Relaxed crystal structures

SbC2N2F5 (Cmcm), relaxed in HSE06+D3:
{"group": "Cmcm", "cell": {"a": 6.604, "b": 15.851, "c": 6.368}, "sites": [["Sb", "4c", 0, 0.1275, 0.25], ["C", "4c", 0, 0.3377, 0.25], ["C", "4c", 0, 0.4244, 0.25], ["N", "4c", 0, 0.2659, 0.25], ["N", "4c", 0, 0.4967, 0.25], ["F", "4c", 0, 0.0105, 0.25], ["F", "16h", 0.199, 0.1395, 0.0433]]}

CHBNF3 (Pnma), relaxed in HSE06+D3:
{"group": "Pnma", "cell": {"a": 9.229, "b": 6.651, "c": 5.683}, "sites": [["B", "4c", 1.0562, 0.25, 0.8153], ["N", "4c", 0.1427, 0.25, 0.0618], ["C", "4c", 0.2095, 0.25, 0.2291], ["H", "4c", 0.2748, 0.25, 0.3869], ["F", "4c", 0.911, 0.25, 0.8711], ["F", "8d", 0.0977, 0.0786, 0.701]]}

CHPNF5 (Pnma), relaxed in HSE06+D3:
{"group": "Pnma", "cell": {"a": 11.047, "b": 8.189, "c": 5.778}, "sites": [["P", "4c", 0.1082, 0.25, 0.7937], ["N", "4c", 0.2251, 0.25, 0.0305], ["C", "4c", 0.2992, 0.25, 0.1661], ["H", "4c", 0.3697, 0.25, 0.2945], ["F", "4c", 1.0112, 0.25, 0.595], ["F", "4c", 1.0095, 0.25, 0.9951], ["F", "4c", 0.2196, 0.25, 0.619], ["F", "8d", 0.1143, 0.0565, 0.807]]}

C2NF3 (Pnma), relaxed in HSE06+D3:
{"group": "Pnma", "cell": {"a": 9.132, "b": 7.307, "c": 5.872}, "sites": [["C", "4c", 0.0484, 0.25, 0.8094], ["C", "4c", 0.1442, 0.25, 0.0136], ["N", "4c", 0.2176, 0.25, 0.1717], ["F", "4c", 0.9092, 0.25, 0.8734], ["F", "8d", 0.0735, 0.1026, 0.6852]]}

BCNF4 (Pnma), relaxed in HSE06+D3:
{"group": "Pnma", "cell": {"a": 9.495, "b": 5.562, "c": 6.99}, "sites": [["B", "4c", 0.0614, 0.25, 0.7743], ["N", "4c", 0.1193, 0.25, -0.0052], ["C", "4c", 0.1469, 0.25, 0.153], ["F", "4c", 0.1738, 0.25, 0.3241], ["F", "4c", 0.9176, 0.25, 0.7914], ["F", "8d", 0.1115, 0.0439, 0.6934]]}

C2NF3 (P21/c), relaxed in HSE06+D3:
{"group": "P2_1/c", "cell": {"a": 4.998, "b": 6.251, "c": 12.082, "beta": 90.58}, "sites": [["C", "4e", 0.1432, 0.0872, 0.1349], ["C", "4e", 0.3205, 0.2729, 0.1136], ["N", "4e", 0.0068, 0.9434, 0.1501], ["F", "4e", 0.1763, 0.4484, 0.1007], ["F", "4e", 0.459, 0.2395, 0.0222], ["F", "4e", 0.4901, 0.2996, 0.1971]]}

C2NF3 (R3m), relaxed in HSE06+D3:
{"group": "R3m", "cell": {"a": 7.621, "c": 6.059}, "sites": [["C", "3a", 0, 0, 0], ["C", "3a", 0, 0, 0.2451], ["N", "3a", 0, 0, 0.4339], ["F", "9b", 0.0942, 0.9058, 0.9259]]}

C2NF3 (R3m), relaxed in HSE06+D3:
{"group": "R3m", "cell": {"a": 7.083, "c": 6.4}, "sites": [["C", "3a", 0, 0, 0], ["C", "3a", 0, 0, 0.2321], ["N", "3a", 0, 0, 0.4109], ["F", "9b", 0.8986, 0.1014, 0.9298]]}

CNF5 (P1), relaxed in r2SCAN+D4:
{"group": "P1", "cell": {"a": 4.771, "b": 4.481, "c": 5.525, "alpha": 93.09, "beta": 116.2, "gamma": 117.25}, "sites": [["C", "1a", 0, 0, 0], ["N", "1a", 0.2253, 0.1748, 0.3167], ["F", "1a", 0.2113, 0.9504, 0.9315], ["F", "1a", 0.8904, 0.1908, 0.8581], ["F", "1a", 0.7101, 0.6935, -0.0535], ["F", "1a", 0.5024, 0.5081, 0.3527], ["F", "1a", -0.0009, 0.2492, 0.367]]}

Si(CN)F3 (R3m), relaxed in r2SCAN+D4:
{"group": "R3m", "cell": {"a": 7.88, "c": 4.984}, "sites": [["Si", "3a", 0, 0, 0], ["C", "3a", 0, 0, 0.3958], ["N", "3a", 0, 0, 0.626], ["F", "9b", 0.8837, 0.1163, 1.0023]]}
